Relaxed structures from a DFT study of one Bi atom on free-standing monolayer 1T-TiS2 with two S vacancies, one in each face and as close as they can be

They can include metastable forms and reference structures, such as a clean host or a free molecule. Learned potentials proposed many of the starting structures, and made any amorphous part.

A slab (BiS30Ti16, net moment 1 μB), relaxed in r2SCAN+rVV10:
47
Lattice="13.645 0 0 -6.8225 11.8169 0 0 0 17" pbc="T T F"
S 0.86 2.447 6.716
S 10.999 2.506 6.721
S 2.622 5.422 6.733
S -0.873 5.466 6.716
S 4.333 2.469 6.761
S 7.664 2.454 6.838
S 5.975 5.373 6.823
S 9.307 5.415 6.753
S 7.675 8.335 6.834
S -2.581 8.377 6.778
S 0.847 8.387 6.775
S 4.261 8.388 6.837
S -0.851 11.372 6.796
S -4.405 11.293 6.892
S 2.654 11.301 6.915
Ti 2.694 1.589 8.043
Ti -0.9 1.914 8.088
Ti -2.615 4.541 8.139
Ti 0.883 4.531 8.111
Ti -0.863 7.393 8.135
Ti 9.33 1.556 8.185
Ti 2.484 7.277 8.194
Ti 9.436 7.26 8.22
Ti 5.996 7.418 8.204
Ti -2.49 10.316 8.187
Ti 0.757 10.321 8.203
Ti 5.995 1.455 8.308
Ti 4.297 4.507 8.25
Ti 7.641 4.454 8.294
Ti -5.711 10.078 8.365
Ti 3.995 10.085 8.396
S 11.462 0.407 9.453
S 4.163 0.52 9.605
S 7.696 0.499 9.646
S 2.503 3.398 9.552
S 9.409 3.433 9.623
S -0.846 3.581 9.587
S -2.524 6.404 9.634
S 0.806 6.391 9.607
S 4.22 6.373 9.647
S -0.869 9.331 9.632
S 5.936 9.321 9.61
S 5.954 3.452 9.666
S 7.684 6.379 9.658
S -4.154 9.289 9.739
S 2.425 9.261 9.739
Bi 0.381 0.389 10.284

A slab (BiS30Ti16, net moment 3 μB), relaxed in r2SCAN+rVV10:
47
Lattice="13.645 0 0 -6.8225 11.8169 0 0 0 17" pbc="T T F"
S 4.425 2.56 6.61
S 0.756 2.4 6.728
S -4.363 11.274 6.727
S 7.741 2.508 6.797
S 11.021 2.548 6.76
S -0.904 5.443 6.77
S 2.595 5.393 6.76
S 9.347 5.403 6.802
S 6.035 5.457 6.8
S -2.562 8.317 6.771
S 7.714 8.28 6.769
S 0.836 8.363 6.796
S -0.852 11.371 6.76
S 4.253 8.421 6.856
S 2.593 11.291 6.856
Ti 2.727 1.574 7.745
Ti 0.822 4.523 8.099
Ti 4.395 4.502 8.146
Ti -2.491 10.273 8.102
Ti 9.356 1.462 8.242
Ti 6.097 1.555 8.15
Ti -1.01 1.854 8.165
Ti 2.488 7.281 8.191
Ti -0.861 7.385 8.194
Ti 5.947 7.388 8.246
Ti -5.716 10.03 8.174
Ti 0.725 10.334 8.195
Ti 7.714 4.454 8.319
Ti 11.008 4.537 8.253
Ti 9.428 7.272 8.258
Ti 3.962 10.169 8.395
S 4.137 0.51 9.515
S 11.289 0.465 9.465
S 2.505 3.327 9.511
S 6.046 9.548 9.467
S 7.645 0.494 9.63
S 5.95 3.442 9.625
S 0.825 6.37 9.622
S 4.252 6.376 9.625
S -0.896 9.347 9.625
S 9.382 3.439 9.682
S -0.827 3.509 9.665
S -2.528 6.42 9.699
S 7.665 6.413 9.683
S 2.426 9.278 9.732
S -4.194 9.352 9.673
Bi 1.687 0.968 10.39

A slab (BiS30Ti16, net moment 1 μB), relaxed in r2SCAN+rVV10:
47
Lattice="13.645 0 0 -6.8225 11.8169 0 0 0 17" pbc="T T F"
S 9.329 5.348 6.746
S -2.528 8.328 6.721
S 7.656 8.282 6.729
S -4.271 11.342 6.73
S -0.826 11.376 6.737
S 4.268 2.501 6.799
S 7.627 2.481 6.822
S 11.047 2.467 6.833
S -0.856 5.389 6.782
S 2.57 5.394 6.814
S 5.936 5.39 6.837
S 0.872 8.361 6.787
S 2.577 11.311 6.847
S 0.74 2.369 6.915
S 4.283 8.478 6.949
Ti 2.675 1.502 8.112
Ti 9.436 7.273 8.137
Ti -0.867 7.385 8.128
Ti -5.612 10.075 8.097
Ti -2.455 10.325 8.135
Ti 9.393 1.485 8.208
Ti 0.854 4.498 8.19
Ti 10.99 4.531 8.204
Ti 5.99 7.249 8.185
Ti 2.518 7.326 8.208
Ti 0.717 10.34 8.204
Ti 6.019 1.462 8.251
Ti 4.245 4.407 8.328
Ti 7.666 4.374 8.282
Ti -0.974 1.821 8.382
Ti 3.914 10.276 8.433
S 6.101 9.795 9.457
S 4.208 0.451 9.59
S 7.62 0.472 9.65
S 11.01 0.509 9.643
S 2.499 3.357 9.639
S -2.543 6.424 9.623
S 0.833 6.392 9.624
S 7.667 6.423 9.619
S -4.153 9.282 9.595
S -0.879 9.308 9.615
S 5.958 3.424 9.685
S 9.354 3.473 9.657
S -0.868 3.579 9.74
S 4.27 6.423 9.654
S 2.414 9.288 9.751
Bi 0.586 0.216 10.279

A slab (BiS30Ti16), relaxed in r2SCAN+rVV10:
47
Lattice="13.645 0 0 -6.8225 11.8169 0 0 0 17" pbc="T T F"
S -3.821 11.649 6.762
S 7.52 7.878 7.009
S -2.623 8.365 7.099
S 4.416 2.621 7.201
S 0.835 8.387 7.239
S -0.654 11.453 7.173
S 0.712 2.402 7.337
S 9.328 5.266 7.292
S -0.921 5.389 7.28
S 2.541 5.41 7.289
S 4.198 8.435 7.348
Ti -4.657 9.585 7.259
S 7.705 2.485 7.381
S 11.003 2.464 7.361
S 5.905 5.34 7.374
S 2.627 11.357 7.386
Bi 6.893 11.162 8.237
Ti 2.76 1.645 8.36
Ti -2.413 10.503 8.503
Ti -0.905 7.399 8.583
Ti 0.818 4.474 8.664
Ti 9.244 7.232 8.67
Ti 2.463 7.361 8.653
Ti 5.888 7.352 8.72
Ti 0.762 10.363 8.678
Ti 6.045 1.51 8.764
Ti 12.571 1.792 8.837
Ti 7.632 4.369 8.847
Ti 4.252 4.499 8.819
Ti 10.962 4.537 8.785
Ti 9.35 1.439 8.854
Ti 4.013 10.219 8.921
S -4.294 9.445 9.593
S 4.111 0.539 9.945
S 2.499 3.343 10.023
S -0.91 9.365 10
S 5.975 9.454 10.004
S 0.761 6.421 10.058
S -2.582 6.477 10.08
S 7.609 0.467 10.2
S 11.098 0.513 10.198
S 5.92 3.428 10.231
S 9.339 3.483 10.238
S -0.865 3.553 10.236
S 4.191 6.425 10.158
S 7.598 6.451 10.154
S 2.42 9.281 10.218

A slab (BiS30Ti16, net moment 1 μB), relaxed in r2SCAN+rVV10:
47
Lattice="13.645 0 0 -6.8225 11.8169 0 0 0 17" pbc="T T F"
Bi 6.434 11.425 6.716
S 10.971 2.528 7.259
S 4.392 2.554 7.261
S -0.867 5.437 7.341
S 0.863 8.363 7.333
S 0.883 2.497 7.389
S 7.686 2.483 7.367
S 2.597 5.442 7.353
S 6.011 5.424 7.392
S 9.341 5.411 7.366
S 7.665 8.232 7.413
S -2.592 8.381 7.377
S 4.315 8.415 7.446
S -0.879 11.316 7.353
S 2.653 11.295 7.393
S -4.647 11.408 7.547
Ti 2.822 1.731 8.604
Ti 12.529 1.738 8.632
Ti -0.824 7.361 8.706
Ti 0.822 10.36 8.693
Ti 6.059 1.493 8.797
Ti 9.307 1.498 8.811
Ti 0.821 4.399 8.796
Ti 4.332 4.538 8.806
Ti -2.619 4.556 8.78
Ti 2.519 7.308 8.751
Ti -2.512 10.259 8.815
Ti 7.68 4.421 8.864
Ti 5.934 7.283 8.889
Ti 9.432 7.273 8.862
Ti 7.716 9.899 8.911
Ti 4.123 10.225 8.954
S 4.162 0.514 10.084
S 11.223 0.522 10.104
S 7.67 0.443 10.204
S 2.557 3.427 10.163
S 5.97 3.428 10.224
S 9.398 3.437 10.221
S -0.858 3.48 10.165
S -2.489 6.4 10.248
S 0.842 6.443 10.177
S 2.485 9.346 10.239
S -0.846 9.361 10.162
S 7.69 6.348 10.284
S 4.196 6.393 10.267
S -4.182 9.31 10.279
S 5.956 9.368 10.283
